Relaxed surfaces of CuNa2SbSe4 (I-4)

Miller indices refer to the conventional cell with roughly a = 6.5 Å, c = 10.7 Å. A slab's termination, or an adsorbate's site, needn't be the most stable one. Unless it was free, the lattice is the bulk crystal's, which may come from another functional.

A (001) slab (6 Cu, 12 Na, 6 Sb and 24 Se atoms), relaxed in r2SCAN with the first 20 atoms held:
48
Lattice="6.7804 0 0 0 13.5609 0 0 0 29.3161" pbc="T T F"
Na 0 0 12.242
Cu 3.39 3.39 12.242
Na 0 6.78 12.242
Cu 3.39 10.171 12.242
Se 2.089 1.675 13.287
Se 4.691 5.105 13.287
Se 2.089 8.456 13.287
Se 4.691 11.886 13.287
Sb 3.39 0 14.658
Na 0 3.39 14.658
Sb 3.39 6.78 14.658
Na 0 10.171 14.658
Se 5.065 1.301 16.029
Se 1.715 5.48 16.029
Se 5.065 8.081 16.029
Se 1.715 12.26 16.029
Cu 0 0 17.074
Na 3.39 3.39 17.074
Cu 0 6.78 17.074
Na 3.39 10.171 17.074
Se 5.732 11.651 8.139
Se 1.226 1.894 8.335
Cu 0.002 0.033 8.503
Se 5.455 5.146 8.464
Se 1.409 8.335 8.553
Na 3.457 10.223 8.994
Sb 0.143 10.057 9.727
Sb 6.664 3.52 9.76
Na 3.436 6.46 10.108
Na 2.993 0.678 10.28
Se 5.126 8.927 11.139
Se 1.73 11.499 11.107
Se 5.205 2.135 11.309
Se 1.563 4.613 11.332
Se 1.108 8.719 17.885
Se 5.621 4.916 18
Se 1.429 1.613 18.19
Se 5.38 11.94 18.231
Na 3.137 6.694 18.626
Sb 0.27 3.417 19.528
Sb 6.59 10.138 19.519
Na 3.891 0.56 19.633
Se 4.855 8.523 20.532
Se 1.744 5.047 20.667
Cu 3.073 9.854 20.78
Se 5.395 2.591 21.136
Na 5.608 5.66 21.24
Se 1.326 11.176 21.219
